Relaxed structures: Fm-3m Cu(100) on R-3c NdAlO3(01-12)

9 cells of Cu(100) on 2 of NdAlO3(01-12), with [01-1] along [2-201]; the film is strained by −0.7% and −1.5% in the plane and +1.5% along its normal. The learned potential PET-MAD placed the film on the substrate, for up to three pairs of terminations. DFT then relaxed up to 6 Å on each side of the interface, with the rest of the substrate held and the rest of the film rigid, and the same atoms of each slab alone.

The interface (Al20Cu63Nd20O60), relaxed in r2SCAN+rVV10:
163
Lattice="5.2762 5.3164 0 -5.2762 5.3164 0 0 0 44.8" pbc="T T F"
O -0.13 0.335 6.583
O -0.13 5.652 6.583
Nd -0.13 2.441 6.851
Nd -0.13 7.758 6.851
O -1.456 3.905 8.359
O 1.159 3.875 8.367
O 3.82 3.905 8.359
Al -0.136 5.244 8.379
Al 5.14 5.244 8.379
O 1.159 9.191 8.367
O 1.202 1.379 8.644
O -1.438 6.719 8.65
O 1.202 6.695 8.644
O 3.838 6.719 8.65
Al 2.506 2.703 8.721
Al 2.506 8.02 8.721
Nd -2.787 5.363 10.34
Nd 2.489 5.363 10.34
O -0.116 5.121 10.389
O -0.116 10.437 10.389
Nd -0.144 2.658 10.458
O -2.757 2.876 10.501
O 2.519 2.876 10.501
Nd -0.144 7.974 10.458
O 1.109 1.426 12.18
O -1.536 6.533 12.167
O 3.74 6.533 12.167
O 1.109 6.743 12.18
Al 2.517 2.658 12.345
Al -0.121 5.316 12.345
Al 5.155 5.316 12.345
Al 2.517 7.975 12.345
O -1.314 3.862 12.521
O -3.952 4.113 12.521
O 1.324 4.113 12.521
O -1.314 9.178 12.521
O -0.101 0.251 14.217
Nd -0.101 2.658 14.217
Nd -2.739 5.316 14.217
Nd 2.537 5.316 14.217
O -0.101 5.567 14.217
O -2.739 7.724 14.217
O 2.537 7.724 14.217
Nd -0.101 7.975 14.217
O 1.112 3.862 15.913
O -1.526 4.113 15.913
O 3.75 4.113 15.913
O 1.112 9.178 15.913
Al 2.558 2.658 16.089
Al -0.081 5.316 16.089
Al 5.196 5.316 16.089
Al 2.558 7.975 16.089
O -1.273 1.454 16.266
O -3.912 6.52 16.266
O 1.365 6.52 16.266
O -1.273 6.771 16.266
Nd -0.06 2.658 17.962
O -2.699 2.909 17.962
O 2.578 2.909 17.962
O -0.061 5.066 17.962
Nd -2.699 5.316 17.962
Nd 2.578 5.316 17.962
Nd -0.061 7.975 17.962
O -0.06 10.382 17.962
O 1.152 1.454 19.658
O -1.486 6.52 19.658
O 3.791 6.52 19.658
O 1.152 6.771 19.658
Al 2.602 2.662 19.812
Al -0.039 5.314 19.847
Al 5.237 5.314 19.846
Al 2.602 7.978 19.81
O -1.228 3.861 20.007
O -3.862 4.126 20.033
O 1.415 4.125 20.034
O -1.228 9.177 20.008
O 2.599 7.731 21.646
Nd 0.008 2.648 21.671
O -2.676 7.735 21.657
Nd 0.006 7.963 21.67
O -0.047 0.222 21.754
Nd -2.633 5.301 21.81
Nd 2.644 5.297 21.813
O -0.046 5.539 21.755
Al -2.652 7.945 23.43
Al 2.624 7.946 23.407
O 1.286 9.249 23.448
O 1.281 3.933 23.461
O -1.346 3.953 23.462
O -1.341 9.27 23.473
Al -0.019 0.044 23.71
O -1.317 1.425 23.708
O 1.308 1.393 23.729
Al -0.013 5.361 23.711
O -1.308 6.743 23.719
O 1.318 6.708 23.72
Nd -0.026 2.735 25.14
Nd 0.004 8.051 25.141
O -0.025 5.129 25.609
O -0.014 10.445 25.609
Cu 0.985 4.458 27.336
Cu 4.241 4.458 27.332
Cu -4.331 5.957 27.254
Cu -0.994 5.957 27.252
Cu -2.661 7.854 27.391
Cu -2.663 4.107 27.484
Cu 2.612 6.306 27.491
Cu -0.847 2.531 27.739
Cu 0.794 7.849 27.744
Cu -2.663 6.031 29.136
Cu 0.949 2.541 29.218
Cu 2.613 4.374 29.181
Cu -1.001 7.858 29.221
Cu -0.867 4.352 29.266
Cu 0.82 6.061 29.288
Cu 4.404 6.062 29.287
Cu 0.816 9.67 29.267
Cu 2.612 7.869 29.372
Cu -2.665 7.862 31.045
Cu -0.869 2.551 31.057
Cu -2.664 4.328 31.063
Cu 0.876 4.31 31.057
Cu -4.396 6.101 31.054
Cu -0.933 6.1 31.054
Cu 2.612 6.092 31.074
Cu 0.817 7.868 31.058
Cu -0.929 9.627 31.057
Cu 0.853 2.549 32.877
Cu -0.906 4.321 32.877
Cu 2.612 4.321 32.877
Cu -2.664 6.093 32.877
Cu 0.853 6.093 32.877
Cu 4.37 6.093 32.877
Cu -0.906 7.865 32.877
Cu 2.612 7.865 32.877
Cu 0.853 9.638 32.877
Cu -0.906 2.55 34.658
Cu -2.665 4.322 34.658
Cu 0.853 4.322 34.658
Cu -4.423 6.095 34.658
Cu -0.906 6.095 34.658
Cu 2.612 6.095 34.658
Cu -2.665 7.867 34.658
Cu 0.853 7.867 34.658
Cu -0.906 9.639 34.658
Cu 0.851 2.548 36.459
Cu -0.908 4.32 36.459
Cu 2.609 4.32 36.459
Cu -2.667 6.093 36.459
Cu 0.851 6.093 36.459
Cu 4.368 6.093 36.459
Cu -0.908 7.865 36.459
Cu 2.609 7.865 36.459
Cu 0.851 9.637 36.459
Cu -0.909 2.547 38.203
Cu -2.667 4.32 38.203
Cu 0.85 4.32 38.203
Cu -4.426 6.092 38.203
Cu -0.908 6.092 38.203
Cu 2.609 6.092 38.203
Cu -2.667 7.864 38.203
Cu 0.85 7.864 38.203
Cu -0.908 9.636 38.203

The strained slab of Fm-3m Cu(100) alone (Cu63), relaxed in r2SCAN+rVV10:
63
Lattice="5.2762 5.3164 0 -5.2762 5.3164 0 0 0 24" pbc="T T F"
Cu -0.909 2.578 6.619
Cu -2.669 4.348 6.619
Cu 0.851 4.349 6.619
Cu -4.426 6.122 6.619
Cu -0.909 6.12 6.619
Cu 2.608 6.122 6.619
Cu -2.666 7.894 6.619
Cu 0.848 7.893 6.619
Cu -0.909 9.667 6.619
Cu 0.851 2.577 8.374
Cu -0.909 4.349 8.374
Cu 2.609 4.35 8.374
Cu -2.667 6.121 8.374
Cu 0.85 6.121 8.374
Cu 4.367 6.122 8.374
Cu -0.909 7.893 8.374
Cu 2.608 7.894 8.374
Cu 0.849 9.666 8.374
Cu -0.909 2.577 10.181
Cu -2.668 4.349 10.181
Cu 0.85 4.349 10.181
Cu -4.426 6.122 10.181
Cu -0.908 6.121 10.181
Cu 2.608 6.122 10.181
Cu -2.667 7.894 10.181
Cu 0.85 7.894 10.181
Cu -0.909 9.666 10.181
Cu 0.85 2.577 12.001
Cu -0.908 4.35 12.001
Cu 2.609 4.35 12.001
Cu -2.667 6.122 12.001
Cu 0.85 6.122 12.001
Cu 4.368 6.122 12.001
Cu -0.908 7.894 12.001
Cu 2.609 7.894 12.001
Cu 0.85 9.666 12.001
Cu -0.909 2.579 13.782
Cu -2.667 4.351 13.782
Cu 0.85 4.351 13.782
Cu -4.426 6.123 13.782
Cu -0.909 6.123 13.782
Cu 2.609 6.123 13.782
Cu -2.667 7.895 13.782
Cu 0.85 7.895 13.782
Cu -0.909 9.667 13.782
Cu 0.848 2.576 15.583
Cu -0.911 4.349 15.583
Cu 2.607 4.349 15.583
Cu -2.67 6.121 15.583
Cu 0.848 6.121 15.583
Cu 4.365 6.121 15.583
Cu -0.911 7.893 15.583
Cu 2.607 7.893 15.583
Cu 0.848 9.665 15.583
Cu -0.911 2.576 17.327
Cu -2.67 4.348 17.327
Cu 0.848 4.348 17.327
Cu -4.429 6.12 17.327
Cu -0.911 6.12 17.327
Cu 2.606 6.12 17.327
Cu -2.67 7.892 17.327
Cu 0.848 7.892 17.327
Cu -0.911 9.664 17.327
